Relaxed structures: Mo0.25W0.75S2 on HgI2

In the stack, the two sheets are strained by up to about 3% to share a cell.

The stack (Hg15I30Mo8S64W24), relaxed in r2SCAN+rVV10:
141
Lattice="12.8889 0 0 0 21.8945 0 0 0 24.2555" pbc="T T F"
I 0 2.189 7
I 4.297 2.189 6.999
I 8.592 2.189 6.998
I 0 6.568 7.001
I 4.297 6.569 7
I 8.592 6.569 7
I 0 10.947 7
I 4.296 10.947 7
I 8.593 10.947 7
I 0.001 15.327 6.999
I 4.296 15.326 6.999
I 8.593 15.326 6.999
I 0 19.705 7.001
I 4.297 19.705 7
I 8.593 19.705 7
Hg 0 0 8.781
Hg 4.296 0.001 8.781
Hg 8.593 0.002 8.781
Hg 0 4.379 8.78
Hg 4.296 4.378 8.78
Hg 8.593 4.378 8.781
Hg 0 8.759 8.782
Hg 4.296 8.758 8.781
Hg 8.593 8.757 8.781
Hg 0 13.137 8.782
Hg 4.295 13.137 8.78
Hg 8.593 13.137 8.779
Hg 0 17.513 8.782
Hg 4.296 17.515 8.781
Hg 8.593 17.516 8.78
I 2.15 0.004 10.605
I 6.447 -0.001 10.613
I 10.736 0.001 10.61
I 2.15 4.376 10.602
I 6.448 4.379 10.614
I 10.735 4.378 10.609
I 2.148 8.755 10.612
I 6.444 8.761 10.61
I 10.742 8.758 10.612
I 2.146 13.137 10.614
I 6.441 13.138 10.601
I 10.747 13.137 10.607
I 2.147 17.517 10.614
I 6.443 17.511 10.607
I 10.744 17.514 10.61
S 0.308 1.999 14.133
S 3.532 1.998 14.135
S 6.753 2 14.136
S 9.976 1.998 14.136
S 5.142 4.733 14.141
S 8.365 4.732 14.136
S 11.596 4.733 14.146
S 0.307 7.47 14.136
S 3.534 7.471 14.134
S 6.753 7.467 14.144
S 9.975 7.47 14.137
S 1.923 10.21 14.14
S 5.139 10.207 14.135
S 8.37 10.206 14.133
S 11.587 10.208 14.137
S 0.306 12.946 14.136
S 3.537 12.944 14.142
S 1.919 15.678 14.136
S 5.147 15.678 14.134
S 8.364 15.679 14.133
S 11.593 15.677 14.135
S 0.306 18.418 14.138
S 3.535 18.421 14.136
S 6.754 18.422 14.149
S 9.973 18.423 14.142
S 1.923 21.151 14.148
S 5.137 21.152 14.138
S 8.37 21.153 14.134
S 11.589 21.151 14.143
S 1.918 4.736 14.152
S 6.755 12.944 14.153
S 9.973 12.944 14.15
Mo 0.31 0.167 15.696
W 3.532 0.161 15.694
Mo 6.754 0.167 15.691
W 9.978 0.161 15.692
W 1.914 2.905 15.694
W 5.149 2.905 15.693
W 8.359 2.906 15.693
W 11.594 2.904 15.694
W 0.311 5.635 15.7
Mo 3.533 5.642 15.698
W 6.755 5.632 15.694
Mo 9.978 5.64 15.695
W 1.927 8.38 15.691
W 5.136 8.379 15.692
W 8.372 8.379 15.693
W 11.58 8.38 15.692
Mo 0.31 11.114 15.695
W 3.533 11.107 15.695
Mo 6.755 11.111 15.695
W 9.977 11.106 15.695
W 1.915 13.853 15.693
W 5.149 13.853 15.697
W 8.359 13.855 15.699
W 11.593 13.852 15.695
W 0.311 16.58 15.692
Mo 3.533 16.587 15.692
W 6.755 16.58 15.692
Mo 9.978 16.588 15.692
W 1.927 19.324 15.695
W 5.136 19.327 15.697
W 8.372 19.328 15.698
W 11.58 19.326 15.696
S 0.309 1.999 17.25
S 3.533 1.997 17.247
S 6.753 1.998 17.249
S 9.977 1.997 17.247
S 8.364 4.732 17.249
S 0.308 7.473 17.246
S 6.753 7.47 17.247
S 1.925 10.205 17.249
S 5.14 10.205 17.249
S 8.369 10.205 17.249
S 11.585 10.205 17.249
S 0.309 12.947 17.25
S 3.532 12.945 17.249
S 1.92 15.68 17.248
S 5.147 15.68 17.248
S 8.364 15.682 17.248
S 11.592 15.679 17.248
S 0.308 18.417 17.247
S 6.753 18.417 17.249
S 5.14 21.155 17.249
S 8.369 21.155 17.248
S 1.92 4.731 17.253
S 5.148 4.731 17.25
S 11.591 4.73 17.251
S 3.533 7.474 17.25
S 9.977 7.473 17.25
S 6.753 12.945 17.253
S 9.978 12.944 17.251
S 3.533 18.419 17.251
S 9.977 18.419 17.252
S 1.925 21.152 17.251
S 11.584 21.154 17.25
